Relaxed structures: Fm-3m Ir(111) on P-3m1 HfS2(0001)

7 cells of Ir(111) on 4 of HfS2(0001), with [3-1-2] along [11-20]; the film is strained by +1.2% and +1.2% in the plane and −0.5% along its normal. The learned potential PET-MAD placed the film on the substrate, for up to three pairs of terminations. DFT then relaxed up to 6 Å on each side of the interface, with the rest of the substrate held and the rest of the film rigid, and the same atoms of each slab alone.

The strained slab of Fm-3m Ir(111) alone (Ir42), relaxed in r2SCAN+rVV10:
42
Lattice="7.2596 0 0 -3.6298 6.287 0 0 0 24" pbc="T T F"
Ir 6.449 0.306 6.563
Ir 1.782 1.204 6.563
Ir 4.374 2.102 6.563
Ir -0.293 3 6.563
Ir 2.3 3.898 6.563
Ir -2.367 4.796 6.563
Ir 0.226 5.695 6.563
Ir 4.89 0.606 8.71
Ir 0.223 1.504 8.71
Ir 2.816 2.403 8.71
Ir -1.851 3.301 8.71
Ir 0.741 4.199 8.71
Ir 3.334 5.097 8.71
Ir -1.333 5.995 8.71
Ir 0.744 0.011 10.9
Ir 3.337 0.909 10.9
Ir 5.93 1.808 10.9
Ir 1.263 2.706 10.9
Ir 3.856 3.604 10.9
Ir -0.811 4.502 10.9
Ir 1.781 5.4 10.9
Ir 6.444 0.306 13.114
Ir 1.777 1.204 13.114
Ir 4.37 2.102 13.114
Ir -0.297 3 13.114
Ir 2.296 3.898 13.114
Ir -2.371 4.796 13.114
Ir 0.222 5.695 13.114
Ir 4.89 0.606 15.304
Ir 0.223 1.504 15.304
Ir 2.816 2.403 15.304
Ir -1.851 3.301 15.304
Ir 0.742 4.199 15.304
Ir 3.335 5.097 15.304
Ir -1.332 5.995 15.304
Ir 0.742 0.006 17.448
Ir 3.335 0.904 17.448
Ir 5.928 1.802 17.448
Ir 1.261 2.7 17.448
Ir 3.854 3.599 17.448
Ir -0.813 4.497 17.448
Ir 1.779 5.395 17.448
